Relaxed structures from a DFT study of one impact of a neutral 25 eV Ar atom on initially bare Si(100), with buckled dimers (p(2×2)), after adding 13.5 F per nm²; incident along the normal, on a line that passes 1.99 Å from F 0.9 Å above the top and 1.23 Å from F 0.2 Å below the top

They can include metastable forms, forms that only their symmetry keeps from distorting, and reference structures, such as a clean host or a free molecule. Many lattices were held, and may come from another functional. Learned potentials proposed many of the starting structures, and made any amorphous part.

A slab after an impact (32 F, 32 H and 112 Si atoms), relaxed in r2SCAN with the first 64 atoms held:
176
Lattice="10.8715 10.8715 0 -10.8715 10.8715 0 0 0 24.9" pbc="T T F"
H -1.903 3.509 2
H 3.515 3.532 2.007
H -0.791 4.621 2
H 4.622 4.638 2.007
H -4.622 6.233 2.007
H 0.791 6.251 2
H -3.515 7.339 2.007
H 1.903 7.362 2
H -7.338 8.945 2
H 3.533 8.945 2
H -1.92 8.968 2.007
H 8.951 8.968 2.007
H -6.227 10.056 2
H -0.814 10.074 2.007
H 4.644 10.056 2
H 10.057 10.074 2.007
H -10.057 11.669 2.007
H -4.644 11.687 2
H 0.814 11.669 2.007
H 6.227 11.687 2
H -8.951 12.775 2.007
H -3.533 12.798 2
H 1.92 12.775 2.007
H 7.338 12.798 2
H -1.903 14.381 2
H 3.515 14.404 2.007
H -0.791 15.492 2
H 4.621 15.51 2.007
H -4.622 17.105 2.007
H 0.791 17.123 2
H -3.515 18.211 2.007
H 1.903 18.234 2
Si 0 0 2.928
Si -2.718 2.718 2.928
Si 2.718 2.718 2.928
Si -5.436 5.436 2.928
Si 0 5.436 2.928
Si 5.436 5.436 2.928
Si -8.154 8.154 2.928
Si -2.718 8.154 2.928
Si 2.718 8.154 2.928
Si 8.154 8.154 2.928
Si -5.436 10.872 2.928
Si 0 10.872 2.928
Si 5.436 10.872 2.928
Si -2.718 13.589 2.928
Si 2.718 13.589 2.928
Si 0 16.307 2.928
Si -1.359 1.359 4.287
Si -4.077 4.077 4.287
Si 1.359 4.077 4.287
Si -6.795 6.795 4.287
Si -1.359 6.795 4.287
Si 4.077 6.795 4.287
Si -9.513 9.513 4.287
Si -4.077 9.513 4.287
Si 1.359 9.513 4.287
Si 6.795 9.513 4.287
Si -6.795 12.231 4.287
Si -1.359 12.231 4.287
Si 4.077 12.231 4.287
Si -4.077 14.948 4.287
Si 1.359 14.948 4.287
Si -1.359 17.666 4.287
Si 0.003 2.72 5.627
Si 2.728 5.43 5.634
Si 0.02 8.138 5.56
Si -2.694 10.849 5.649
Si 8.162 10.855 5.612
Si -5.415 13.562 5.576
Si -0.041 13.622 5.636
Si 5.452 13.571 5.576
Si 2.712 16.308 5.637
Si 0.002 19.033 5.556
Si -2.722 5.44 5.686
Si -5.447 8.144 5.672
Si 5.396 8.198 5.692
Si -8.134 10.862 5.69
Si 2.717 10.892 5.709
Si -2.742 16.33 5.696
Si 1.344 6.828 6.93
Si -1.281 9.451 6.934
Si 6.807 12.242 6.921
Si -6.74 14.908 6.91
Si 4.122 14.919 6.918
Si 1.324 17.731 6.92
Si -1.33 20.355 6.913
Si 1.338 1.372 6.999
Si -1.3 4.085 7.015
Si -4.095 12.226 6.955
Si 1.293 12.28 7.004
Si -4.112 6.785 7.064
Si 6.732 6.829 7.063
Si -6.778 9.484 7.1
Si -1.356 14.968 7.067
Si 4.076 9.558 7.175
Si -2.695 2.7 8.275
Si 0.062 5.474 8.35
Si -2.64 8.135 8.315
Si 8.166 8.217 8.315
Si 0.048 10.801 8.34
Si -2.73 13.522 8.348
Si -8.108 13.6 8.275
Si 2.631 13.743 8.264
Si -0.022 16.463 8.343
Si -0.02 21.705 8.298
Si 2.656 8.073 8.414
Si -5.355 10.862 8.416
Si -5.447 16.203 8.374
Si 5.397 16.197 8.378
Si 2.632 18.996 8.402
Si 5.483 11.071 8.47
Si 1.852 4.497 9.53
Si 3.553 6.177 9.541
Si -3.458 9.969 9.545
Si -1.763 11.715 9.479
Si 9.122 11.827 9.527
Si 1.808 15.6 9.511
Si 7.391 10.124 9.554
Si -6.833 12.194 9.649
Si 3.603 17.191 9.58
Si -1.392 6.703 9.744
Si 6.637 14.629 9.668
Si 1.268 9.396 9.822
Si -4.077 14.818 9.759
Si -1.411 17.743 9.767
Si 1.179 20.33 9.769
Si 2.838 12.724 10.318
Si 5.892 12.396 10.491
F 1.237 12.912 10.687
F 1.246 1.48 10.88
Si -3.101 5.462 10.852
F -4.212 6.65 10.912
Si -8.533 11.153 10.862
Si -5.663 13.635 11.033
Si -2.934 16.437 10.986
F 5.062 8.266 11.062
Si -0.541 8.449 11.105
Si -0.584 19.467 11.137
Si 2.659 10.643 11.313
F 3.673 13.733 11.279
F -0.632 14.557 11.264
F -4.118 17.481 11.272
F -0.492 3.556 11.47
F -6.034 8.618 11.469
Si 4.046 7.154 11.559
Si 0.785 15.235 11.563
Si 0.971 4.177 11.651
Si -6.871 7.276 11.676
Si -2.567 9.67 11.69
Si 8.225 9.755 11.689
F -6.621 14.769 11.653
Si -1.772 11.84 11.829
F 4.101 10.251 11.852
Si 9.05 11.885 11.919
F 2.733 7.904 12.074
F 0.42 16.692 12.08
F 0.735 5.621 12.264
F -5.186 12.772 12.277
F -2.712 13.045 12.272
F 2.601 18.621 12.254
F -2.713 5.17 12.365
F -8.151 10.872 12.379
F -2.453 16.027 12.443
F 8.13 13.069 12.46
F -0.008 8.131 12.585
F -0.079 19.171 12.631
F 1.857 10.871 12.661
F -0.446 12.051 12.666
F -0.523 1.08 12.838
F 1.749 3.37 12.756
F -6.207 6.4 12.809
F 4.577 6.426 12.847
F 7.536 8.888 12.845
F 1.474 14.536 12.798
F -3.204 8.775 12.856
